Relaxed structures: MgMoO4

In MgMoO4, one Mo atom in 4 was replaced by Sc, As or Se. All runs used one cell of 24 atoms, in which the atoms and the lattice relaxed.

Sc substituting for Mo in MgMoO4 (P2/c), 1 in 4, spin-polarized, relaxed in HSE06:
24
Lattice="-4.695 0.132 -5.0379 4.6782 -0.0442 -5.0139 -4.5772 -5.6665 0.0383" pbc="T T T"
Mo -2.151 -3.81 -8.776
Mg -0.065 -0.834 -8.82
O -5.781 -4.898 -7.978
O -1.302 -2.185 -8.041
O -3.313 -3.455 -7.274
O 1.101 -0.687 -6.996
Sc -2.308 -1.96 -6.373
Mg -4.586 -4.582 -6.238
O -0.988 -0.547 -5.486
O -5.944 -3.355 -5.334
O -1.248 -3.451 -5.204
O 1.332 -2.201 -4.772
O -8.098 -4.828 -4.504
O -3.396 -2.151 -4.503
O -3.433 -4.839 -4.442
Mg -0.011 -0.958 -3.759
Mo -2.179 -3.865 -3.676
O -5.747 -4.897 -2.999
O -1.384 -2.169 -2.885
O -3.239 -3.442 -2.106
O 0.996 -0.645 -2.032
Mo -2.442 -1.764 -1.26
Mg -4.566 -4.66 -1.167
O -1.121 -0.749 -0.596

Sc substituting for Mo in MgMoO4 (P2/c), 1 in 4, spin-polarized, relaxed in PBEsol:
24
Lattice="-4.6481 0.1296 -5.0294 4.6635 -0.0337 -5.0348 -4.5553 -5.6716 0.0574" pbc="T T T"
Mg 0.037 -0.86 -8.834
Mo -2.169 -3.774 -8.691
O -5.687 -4.842 -8.001
O -1.284 -2.149 -8.04
O -3.293 -3.465 -7.228
O 1.12 -0.687 -6.991
Sc -2.337 -1.85 -6.312
Mg -4.606 -4.619 -6.21
O -0.972 -0.576 -5.537
O -1.199 -3.504 -5.301
O -5.91 -3.327 -5.316
O 1.327 -2.17 -4.709
O -8.055 -4.804 -4.492
O -3.433 -4.873 -4.444
O -3.232 -2.165 -4.435
Mo -2.145 -3.835 -3.791
Mg -0.029 -0.873 -3.789
O -5.708 -4.892 -2.951
O -1.357 -2.147 -2.923
O -3.198 -3.437 -2.069
O 0.921 -0.687 -2.019
Mg -4.516 -4.715 -1.195
Mo -2.452 -1.847 -1.219
O -1.031 -0.812 -0.621

Sc substituting for Mo in MgMoO4 (P2/c), 1 in 4, spin-polarized, relaxed in r2SCAN:
24
Lattice="-4.6795 0.1296 -5.0484 4.6528 -0.0367 -5.0149 -4.5634 -5.676 0.0366" pbc="T T T"
Mo -2.153 -3.804 -8.77
Mg -0.05 -0.831 -8.83
O -5.756 -4.905 -7.993
O -1.302 -2.171 -8.044
O -3.325 -3.458 -7.278
O 1.067 -0.669 -7
Sc -2.326 -1.934 -6.366
Mg -4.592 -4.605 -6.249
O -1.015 -0.539 -5.488
O -5.913 -3.349 -5.35
O -1.236 -3.466 -5.235
O 1.31 -2.197 -4.753
O -8.068 -4.85 -4.524
O -3.441 -4.874 -4.465
O -3.376 -2.174 -4.496
Mg -0.018 -0.924 -3.768
Mo -2.181 -3.872 -3.707
O -5.716 -4.909 -2.98
O -1.381 -2.158 -2.908
O -3.236 -3.446 -2.101
O 0.986 -0.644 -2.039
Mo -2.442 -1.774 -1.258
Mg -4.545 -4.689 -1.178
O -1.093 -0.755 -0.596

As substituting for Mo in MgMoO4 (P2/c), 1 in 4, spin-polarized, relaxed in HSE06:
24
Lattice="-4.5923 0 -4.8573 4.682 0 -4.934 -4.6371 -5.6338 0.0383" pbc="T T T"
O -3.407 -4.869 -9.186
Mg 0.079 -1.018 -8.567
Mo -2.141 -3.834 -8.54
O -1.284 -2.213 -7.625
O -3.244 -3.359 -6.967
O 1.192 -0.656 -6.884
O -3.345 -0.743 -6.72
Mg -4.628 -4.663 -6.147
As -2.262 -2.026 -6.1
O -1.18 -0.743 -5.481
O 3.557 -0.656 -5.393
O -1.281 -3.359 -5.234
O -5.876 -3.416 -5.118
O 1.359 -2.197 -4.667
O -3.241 -2.213 -4.576
O -3.51 -4.959 -4.404
Mo -2.384 -3.834 -3.661
Mg 0.034 -1.029 -3.672
O -1.118 -4.869 -3.015
O -5.697 -4.959 -2.863
O -1.291 -2.197 -2.676
O -3.331 -3.416 -2.149
Mo -2.307 -1.716 -1.205
Mg -4.579 -4.663 -1.12

As substituting for Mo in MgMoO4 (P2/c), 1 in 4, spin-polarized, relaxed in PBEsol:
24
Lattice="-4.6222 0 -4.8629 4.6953 0 -4.9234 -4.6588 -5.6211 0.0303" pbc="T T T"
Mg 0.064 -0.99 -8.563
Mo -2.196 -3.826 -8.534
O -5.737 -4.888 -7.857
O -1.303 -2.177 -7.631
O -3.267 -3.361 -6.96
O 1.178 -0.647 -6.874
Mg -4.674 -4.679 -6.115
As -2.284 -1.939 -6.101
O -1.136 -0.748 -5.41
O 3.572 -0.647 -5.389
O -1.301 -3.361 -5.242
O -5.906 -3.392 -5.127
O -3.265 -2.177 -4.571
O 1.358 -2.214 -4.645
O -3.534 -4.949 -4.403
O -8.148 -4.888 -4.285
Mo -2.371 -3.826 -3.669
Mg 0.027 -1.035 -3.67
O -5.729 -4.949 -2.877
O -1.303 -2.214 -2.694
O -3.357 -3.392 -2.153
O 1.191 -0.748 -1.93
Mg -4.589 -4.679 -1.164
Mo -2.32 -1.727 -1.208

As substituting for Mo in MgMoO4 (P2/c), 1 in 4, spin-polarized, relaxed in r2SCAN:
24
Lattice="-4.6119 0 -4.8716 4.6828 0 -4.9303 -4.6473 -5.6248 0.0294" pbc="T T T"
O -3.439 -4.883 -9.222
Mg 0.062 -0.995 -8.577
Mo -2.177 -3.832 -8.549
O -5.731 -4.883 -7.873
O -1.299 -2.186 -7.636
O -3.266 -3.358 -6.97
O 1.175 -0.642 -6.895
O -3.405 -0.751 -6.779
Mg -4.657 -4.676 -6.143
As -2.279 -1.978 -6.112
O -1.153 -0.751 -5.444
O 3.561 -0.642 -5.387
O -1.292 -3.358 -5.253
O -5.888 -3.406 -5.134
O 1.347 -2.201 -4.662
O -3.26 -2.186 -4.587
O -3.527 -4.959 -4.421
Mo -2.382 -3.832 -3.674
Mg 0.027 -1.024 -3.676
O -5.714 -4.959 -2.872
O -1.294 -2.201 -2.69
O -3.353 -3.406 -2.159
Mg -4.585 -4.676 -1.15
Mo -2.315 -1.711 -1.211

Se substituting for Mo in MgMoO4 (P2/c), 1 in 4, relaxed in HSE06:
24
Lattice="-4.6144 0 -4.8068 4.7119 0 -4.8899 -4.6632 -5.6174 0.0416" pbc="T T T"
O -3.435 -4.872 -9.121
Mg 0.085 -0.993 -8.485
Mo -2.187 -3.841 -8.443
O -5.721 -4.872 -7.765
O -1.29 -2.167 -7.507
O -3.226 -3.343 -6.886
O 1.213 -0.649 -6.821
O -3.373 -0.773 -6.738
Mg -4.673 -4.678 -6.03
Se -2.271 -1.874 -6.04
O -1.168 -0.773 -5.342
O 3.572 -0.649 -5.341
O -1.316 -3.343 -5.193
O -5.897 -3.39 -5.033
O -3.252 -2.167 -4.572
O 1.381 -2.218 -4.617
O -3.513 -4.941 -4.357
Mo -2.354 -3.841 -3.636
Mg 0.037 -1.08 -3.636
O -5.74 -4.941 -2.832
O -1.308 -2.218 -2.656
O -3.356 -3.39 -2.156
Mg -4.58 -4.678 -1.159
Mo -2.319 -1.717 -1.191

Se substituting for Mo in MgMoO4 (P2/c), 1 in 4, relaxed in PBEsol:
24
Lattice="-4.6213 0 -4.8225 4.72 0 -4.9069 -4.6707 -5.6154 0.0422" pbc="T T T"
Mo -2.19 -3.837 -8.474
Mg 0.086 -0.977 -8.513
O -5.722 -4.889 -7.788
O -1.281 -2.172 -7.55
O -3.242 -3.351 -6.913
O 1.206 -0.639 -6.843
Mg -4.674 -4.676 -6.051
Se -2.274 -1.862 -6.06
O -1.163 -0.752 -5.355
O 3.588 -0.639 -5.361
O -1.305 -3.351 -5.206
O -5.899 -3.381 -5.062
O -3.267 -2.172 -4.569
O 1.378 -2.226 -4.622
O -3.534 -4.955 -4.367
O -8.167 -4.889 -4.247
Mo -2.358 -3.837 -3.646
Mg 0.037 -1.069 -3.649
O -5.734 -4.955 -2.845
O -1.304 -2.226 -2.675
O -3.369 -3.381 -2.151
O 1.237 -0.752 -1.942
Mg -4.593 -4.676 -1.161
Mo -2.323 -1.723 -1.195

Se substituting for Mo in MgMoO4 (P2/c), 1 in 4, relaxed in r2SCAN:
24
Lattice="-4.6226 0 -4.8292 4.7043 0 -4.8974 -4.6635 -5.6225 0.0341" pbc="T T T"
Mo -2.204 -3.852 -8.473
Mg 0.071 -0.977 -8.511
O -5.727 -4.892 -7.786
O -1.293 -2.167 -7.541
O -3.251 -3.357 -6.913
O 1.195 -0.638 -6.847
Mg -4.678 -4.686 -6.055
Se -2.281 -1.859 -6.062
O -1.174 -0.759 -5.355
O 3.571 -0.638 -5.346
O -1.311 -3.357 -5.211
O -5.896 -3.392 -5.063
O -3.268 -2.167 -4.583
O 1.364 -2.221 -4.622
O -3.53 -4.962 -4.38
O -8.161 -4.892 -4.27
Mo -2.358 -3.852 -3.651
Mg 0.031 -1.063 -3.647
O -5.735 -4.962 -2.847
O -1.302 -2.221 -2.673
O -3.37 -3.392 -2.164
O 1.236 -0.759 -1.94
Mg -4.588 -4.686 -1.172
Mo -2.322 -1.714 -1.199
